Relaxed surfaces of SmNi3Ge3 (I4/mmm)

Miller indices refer to the conventional cell with roughly a = 4.2 Å, c = 25.2 Å. A slab's termination, or an adsorbate's site, needn't be the most stable one. Unless it was free, the lattice is the bulk crystal's, which may come from another functional.

A (116) slab with O added as an adsorbate (18 Ge, 18 Ni, 1 O and 6 Sm atoms), relaxed in RPBE with the first 23 atoms held:
43
Lattice="5.9393 0 0 0 15.4919 0 0 0 21.9607" pbc="T T F"
Ge 0 12.401 6.741
Ni 0 2.496 6.955
Ge 1.681 0.809 7.07
Ge 4.258 0.809 7.07
Ge 2.97 8.562 7.07
Ge 0 8.561 7.304
Ni 1.355 10.515 7.281
Ni 4.584 10.515 7.281
Sm 2.97 13.412 7.291
Sm 2.97 3.74 7.515
Ni 0 14.594 7.66
Ge 0 4.692 7.838
Ni 1.5 6.684 7.834
Ni 4.44 6.684 7.834
Ge 2.97 10.881 9.01
Ni 2.97 0.971 9.234
Ni 1.464 8.933 9.498
Ni 4.475 8.933 9.498
Ge 0 6.953 9.73
Ge 2.97 6.953 9.73
Ge 1.396 14.699 9.73
Ge 4.543 14.699 9.73
Sm 0 11.816 9.78
Sm 0.009 2.091 9.673
Ni 1.457 4.95 10.005
Ni 4.489 4.974 9.951
Ni 2.959 12.935 10.229
Ge 3.001 3.033 10.406
Ni 1.503 7.238 11.628
Ni 4.452 7.237 11.618
Ge 0.003 9.22 11.624
Ni 5.906 14.757 11.766
Sm 2.971 10.159 11.945
Ni 4.63 3.409 12.118
Ni 1.464 3.386 12.212
Ge 0.046 5.348 12.185
Sm 2.831 0.513 12.266
Ge 3.015 5.372 12.382
Ge 1.675 13.083 12.416
Ge 4.239 13.075 12.397
Ni 5.935 11.408 12.514
Ge 5.736 1.412 12.819
O 1.481 1.868 13.488

A (116) slab with O added as an adsorbate (18 Ge, 18 Ni, 1 O and 6 Sm atoms), relaxed in RPBE with the first 23 atoms held:
43
Lattice="5.9393 0 0 0 15.4919 0 0 0 21.9607" pbc="T T F"
Ge 0 12.401 6.741
Ni 0 2.496 6.955
Ge 1.681 0.809 7.07
Ge 4.258 0.809 7.07
Ge 2.97 8.562 7.07
Ge 0 8.561 7.304
Ni 1.355 10.515 7.281
Ni 4.584 10.515 7.281
Sm 2.97 13.412 7.291
Sm 2.97 3.74 7.515
Ni 0 14.594 7.66
Ge 0 4.692 7.838
Ni 1.5 6.684 7.834
Ni 4.44 6.684 7.834
Ge 2.97 10.881 9.01
Ni 2.97 0.971 9.234
Ni 1.464 8.933 9.498
Ni 4.475 8.933 9.498
Ge 0 6.953 9.73
Ge 2.97 6.953 9.73
Ge 1.396 14.699 9.73
Ge 4.543 14.699 9.73
Sm 0 11.816 9.78
Sm 0 2.101 9.682
Ni 1.465 5.005 10.02
Ni 4.474 5.004 10.019
Ni 2.97 12.949 10.22
Ge 2.969 2.999 10.451
Ge 0.001 9.205 11.511
Ni 1.613 7.213 11.741
Ni 4.332 7.215 11.739
Ni 0 14.772 11.797
Sm 2.971 10.053 12.076
Sm 2.969 0.465 12.17
Ni 1.283 3.333 12.155
Ni 4.655 3.333 12.156
Ge 0 5.379 12.198
Ge 2.969 5.108 12.308
Ge 1.677 13.084 12.389
Ge 4.262 13.083 12.388
Ni 0 11.375 12.495
Ge 5.939 1.428 12.74
O 2.972 8.06 12.892

A (116) slab with CO added as an adsorbate (1 C, 18 Ge, 18 Ni, 1 O and 6 Sm atoms), relaxed in RPBE with the first 23 atoms held:
44
Lattice="5.9393 0 0 0 15.4919 0 0 0 21.9607" pbc="T T F"
Ge 0 12.401 6.741
Ni 0 2.496 6.955
Ge 1.681 0.809 7.07
Ge 4.258 0.809 7.07
Ge 2.97 8.562 7.07
Ge 0 8.561 7.304
Ni 1.355 10.515 7.281
Ni 4.584 10.515 7.281
Sm 2.97 13.412 7.291
Sm 2.97 3.74 7.515
Ni 0 14.594 7.66
Ge 0 4.692 7.838
Ni 1.5 6.684 7.834
Ni 4.44 6.684 7.834
Ge 2.97 10.881 9.01
Ni 2.97 0.971 9.234
Ni 1.464 8.933 9.498
Ni 4.475 8.933 9.498
Ge 0 6.953 9.73
Ge 2.97 6.953 9.73
Ge 1.396 14.699 9.73
Ge 4.543 14.699 9.73
Sm 0 11.816 9.78
Sm 0 2.098 9.679
Ni 1.465 4.974 9.966
Ni 4.474 4.974 9.966
Ni 2.971 12.93 10.214
Ge 2.97 3.02 10.459
Ni 1.493 7.243 11.624
Ni 4.447 7.244 11.623
Ge 0.001 9.255 11.574
Ni 0 14.835 11.797
Sm 2.97 10.181 11.98
Sm 2.97 0.47 12.174
Ni 1.359 3.411 12.185
Ni 4.58 3.411 12.185
Ge 0 5.365 12.172
Ge 2.97 5.369 12.39
Ge 1.637 13.095 12.35
Ge 4.303 13.094 12.352
Ge 0.001 1.531 12.712
Ni 0.003 11.332 12.814
C 0.016 10.999 14.559
O 0.029 10.768 15.699

A (116) slab (18 Ge, 18 Ni and 6 Sm atoms), relaxed in RPBE with the first 23 atoms held:
42
Lattice="5.9393 0 0 0 15.4919 0 0 0 21.9607" pbc="T T F"
Ge 0 12.401 6.741
Ni 0 2.496 6.955
Ge 1.681 0.809 7.07
Ge 4.258 0.809 7.07
Ge 2.97 8.562 7.07
Ge 0 8.561 7.304
Ni 1.355 10.515 7.281
Ni 4.584 10.515 7.281
Sm 2.97 13.412 7.291
Sm 2.97 3.74 7.515
Ni 0 14.594 7.66
Ge 0 4.692 7.838
Ni 1.5 6.684 7.834
Ni 4.44 6.684 7.834
Ge 2.97 10.881 9.01
Ni 2.97 0.971 9.234
Ni 1.464 8.933 9.498
Ni 4.475 8.933 9.498
Ge 0 6.953 9.73
Ge 2.97 6.953 9.73
Ge 1.396 14.699 9.73
Ge 4.543 14.699 9.73
Sm 0 11.816 9.78
Sm 0 2.092 9.682
Ni 1.466 4.971 9.96
Ni 4.473 4.971 9.96
Ni 2.97 12.936 10.233
Ge 2.97 3.023 10.451
Ni 1.499 7.223 11.627
Ni 4.44 7.223 11.627
Ge 0 9.212 11.629
Ni 0 14.806 11.8
Sm 2.97 10.171 11.944
Sm 2.97 0.49 12.169
Ni 1.358 3.393 12.181
Ni 4.582 3.393 12.181
Ge 0 5.345 12.157
Ge 2.97 5.348 12.395
Ge 1.68 13.102 12.403
Ge 4.26 13.102 12.403
Ni 0 11.41 12.501
Ge 0 1.507 12.718

A (116) slab (30 Ge, 30 Ni and 10 Sm atoms), relaxed in r2SCAN:
70
Lattice="5.8345 0 0 0 15.1884 0 0 0 26.6206" pbc="T T F"
Ge 0 12.025 7.888
Ge 1.641 0.76 8.338
Ge 4.194 0.76 8.338
Ni 0 2.421 8.308
Ge 2.917 8.293 8.272
Ni 1.396 10.226 8.449
Ni 4.439 10.226 8.449
Sm 2.917 13.057 8.373
Ge 0 8.376 8.639
Sm 2.917 3.68 8.83
Ni 0 14.205 8.778
Ni 1.478 6.52 9.127
Ni 4.356 6.52 9.127
Ge 0 4.577 9.168
Ge 2.917 10.613 10.212
Ni 2.917 0.971 10.419
Ni 1.461 8.702 10.674
Ni 4.373 8.702 10.674
Ge 1.402 14.398 10.738
Ge 4.432 14.398 10.738
Sm 0 11.524 10.867
Sm 0 2.038 11.027
Ge 0 6.793 10.985
Ge 2.917 6.813 10.957
Ni 1.433 4.876 11.32
Ni 4.401 4.876 11.32
Ni 2.917 12.669 11.377
Ge 2.917 2.876 11.709
Ge 0 9.033 12.626
Ni 0 14.414 12.662
Ni 1.471 7.029 12.924
Ni 4.363 7.029 12.924
Sm 2.917 9.908 13.237
Ge 0 5.103 13.31
Ge 2.917 5.103 13.31
Ge 1.516 12.697 13.31
Ge 4.319 12.697 13.31
Sm 2.917 0.298 13.383
Ni 1.471 3.177 13.697
Ni 4.363 3.177 13.697
Ge 0 1.172 13.995
Ni 0 10.98 13.959
Ge 2.917 7.33 14.911
Ni 2.917 12.725 15.244
Ni 1.433 5.33 15.3
Ni 4.401 5.33 15.3
Ge 0 3.413 15.635
Sm 0 8.167 15.594
Ge 2.917 3.393 15.664
Sm 0 13.871 15.753
Ni 1.461 1.504 15.947
Ni 4.373 1.504 15.947
Ge 1.402 10.996 15.883
Ge 4.432 10.996 15.883
Ni 2.917 9.235 16.202
Ge 2.917 14.781 16.408
Ni 1.478 3.685 17.494
Ni 4.356 3.685 17.494
Ge 0 5.629 17.453
Sm 2.917 6.526 17.791
Ni 0 11.189 17.842
Ge 0 1.829 17.982
Sm 2.917 12.337 18.247
Ni 1.396 15.168 18.172
Ni 4.439 15.168 18.172
Ge 2.917 1.913 18.349
Ni 0 7.785 18.312
Ge 1.641 9.445 18.283
Ge 4.194 9.445 18.283
Ge 0 13.369 18.732

A (001) slab (6 Ge, 6 Ni and 2 Sm atoms), relaxed in r2SCAN with the first 4 atoms held:
14
Lattice="4.1256 0 0 0 4.1256 0 0 0 27.8735" pbc="T T F"
Ni 0 0 12.784
Ge 2.063 0 13.937
Ge 0 2.063 13.937
Ni 2.063 2.063 15.09
Ge 0 0 7.913
Ni 2.063 0 9.109
Ni 0 2.063 9.109
Ge 0 0 10.479
Sm 2.063 2.063 11.466
Sm 0 0 16.235
Ge 2.063 2.063 17.469
Ni 2.063 0 18.658
Ni 0 2.063 18.658
Ge 0 0 19.68

A (101) slab (18 Ge, 18 Ni and 6 Sm atoms), relaxed in r2SCAN with the first 14 atoms held:
42
Lattice="4.1256 0 0 -2.0628 12.5838 0 0 0 27.2631" pbc="T T F"
Ni 0 9.931 11.8
Ge 2.063 11.231 12.016
Ni 0 12.532 12.232
Sm 0 2.393 12.638
Ge 2.063 4.77 13.033
Ni 0 5.908 13.222
Ge 0 8.201 13.603
Ni 2.063 9.593 13.835
Ge 0 10.893 14.051
Ni 2.063 12.193 14.267
Ge 2.063 1.001 14.498
Ni 2.063 3.295 14.879
Ge 0 4.432 15.068
Sm 2.063 6.81 15.463
Ge 2.063 12.068 7.822
Ni 0 10.752 7.994
Ni 2.063 0.591 8.422
Sm 0 3.082 8.692
Ge 2.064 5.45 8.731
Ni 0.002 6.521 9.126
Ge 0.001 8.849 9.407
Ni 2.063 10.307 9.682
Ge 0.001 11.558 10.097
Ni 0.001 0.345 10.198
Ge 2.064 1.744 10.463
Ni 2.063 4.033 10.779
Ge 0 5.14 10.969
Sm 2.063 7.511 11.323
Ni 0 9.256 15.885
Ge 2.063 10.509 16.095
Ni 0 11.84 16.239
Sm 0 1.697 16.75
Ge 2.062 4.051 17.098
Ni -0.001 5.212 17.324
Ge -0.001 7.564 17.682
Ni 2.062 8.904 17.866
Ni 2.062 11.524 18.171
Ge -0.001 10.196 18.423
Ge 2.062 0.29 18.454
Ni 2.062 2.618 18.924
Ge -0.001 3.711 19.342
Sm 2.062 5.963 19.286

A (100) slab (36 Ge, 36 Ni and 12 Sm atoms), relaxed in r2SCAN:
84
Lattice="4.1256 0 0 0 24.8271 0 0 0 25.774" pbc="T T F"
Ge 0 12.414 7.439
Ge 2.063 6.151 7.519
Ge 2.063 18.676 7.519
Ge 0 0 7.569
Ni 0 7.335 7.695
Ni 0 17.492 7.695
Ge 0 9.729 7.808
Ge 0 15.098 7.808
Sm 0 3.805 7.851
Ni 2.063 11.09 7.896
Ni 2.063 13.738 7.896
Sm 0 21.022 7.851
Ni 2.063 1.24 7.993
Ni 2.063 23.587 7.993
Ni 0 1.318 9.75
Ge 0 6.201 9.718
Sm 2.063 8.59 9.716
Sm 2.063 16.237 9.716
Ge 0 18.626 9.718
Ni 0 23.509 9.75
Ge 2.063 2.759 9.818
Ni 2.063 5.073 9.754
Ni 0 11.113 9.822
Ge 2.063 12.414 9.812
Ni 0 13.714 9.822
Ni 2.063 19.754 9.754
Ge 2.063 22.068 9.818
Ge 2.063 0 9.946
Ni 0 7.327 11.806
Ge 0 9.653 11.8
Ge 0 15.174 11.8
Ni 0 17.5 11.806
Ge 0 0 11.856
Ni 2.063 1.346 11.913
Sm 0 3.811 11.891
Ge 2.063 6.182 11.854
Ni 2.063 11.078 11.884
Ge 0 12.414 11.853
Ni 2.063 13.749 11.884
Ge 2.063 18.645 11.854
Sm 0 21.016 11.891
Ni 2.063 23.482 11.913
Ge 2.063 0 13.921
Ni 0 1.335 13.89
Ge 0 6.232 13.92
Sm 2.063 8.602 13.883
Ni 0 11.068 13.861
Ge 2.063 12.414 13.918
Ni 0 13.759 13.861
Sm 2.063 16.225 13.883
Ge 0 18.596 13.92
Ni 0 23.492 13.89
Ge 2.063 2.76 13.974
Ni 2.063 5.086 13.968
Ni 2.063 19.741 13.968
Ge 2.063 22.067 13.974
Ge 0 12.414 15.828
Ge 0 0 15.962
Ni 2.063 1.3 15.952
Ni 0 7.34 16.02
Ge 0 9.654 15.956
Ni 2.063 11.095 16.024
Ni 2.063 13.732 16.024
Ge 0 15.173 15.956
Ni 0 17.487 16.02
Ni 2.063 23.527 15.952
Sm 0 3.824 16.058
Ge 2.063 6.212 16.056
Ge 2.063 18.615 16.056
Sm 0 21.003 16.058
Ni 0 11.173 17.781
Ni 0 13.654 17.781
Ni 0 1.324 17.878
Sm 2.063 8.608 17.923
Sm 2.063 16.219 17.923
Ni 0 23.503 17.878
Ge 2.063 2.685 17.966
Ge 2.063 22.142 17.966
Ni 2.063 5.078 18.079
Ni 2.063 19.749 18.079
Ge 2.063 12.414 18.205
Ge 2.063 0 18.335
Ge 0 6.263 18.255
Ge 0 18.564 18.255
